Relaxed crystal structures

BaRuO3 (R-3m), relaxed in r2SCAN:
{"group": "R-3m", "cell": {"a": 5.771, "c": 21.549}, "sites": [["Ba", "3a", 0, 0, 0], ["Ba", "6c", 0, 0, 0.218], ["Ru", "3b", 0, 0, 0.5], ["Ru", "6c", 0, 0, 0.3832], ["O", "9e", 0.5, 0, 0], ["O", "18h", 0.1563, 0.8437, 0.5584]]}

Li3RuO4 (P2/c), relaxed in r2SCAN:
{"group": "P2/c", "cell": {"a": 5.085, "b": 5.857, "c": 5.077, "beta": 110.24}, "sites": [["Li", "2e", 0, 0.1051, 0.25], ["Li", "2e", 0, 0.6345, 0.25], ["Li", "2f", 0.5, 0.879, 0.25], ["Ru", "2f", 0.5, 0.3553, 0.25], ["O", "4g", 0.2574, 0.1377, 0.0198], ["O", "4g", 0.2748, 0.3893, 0.4939]]}

Rb2RuO4 (Pnma), relaxed in r2SCAN:
{"group": "Pnma", "cell": {"a": 8.098, "b": 6.219, "c": 11.041}, "sites": [["Rb", "4c", 0.007, 0.25, 0.2045], ["Rb", "4c", 0.342, 0.25, 0.9203], ["Ru", "4c", 0.2811, 0.25, 0.5778], ["O", "4c", 0.1956, 0.25, 0.4291], ["O", "4c", 0.4984, 0.25, 0.5758], ["O", "8d", 0.2024, 0.0182, 0.6513]]}
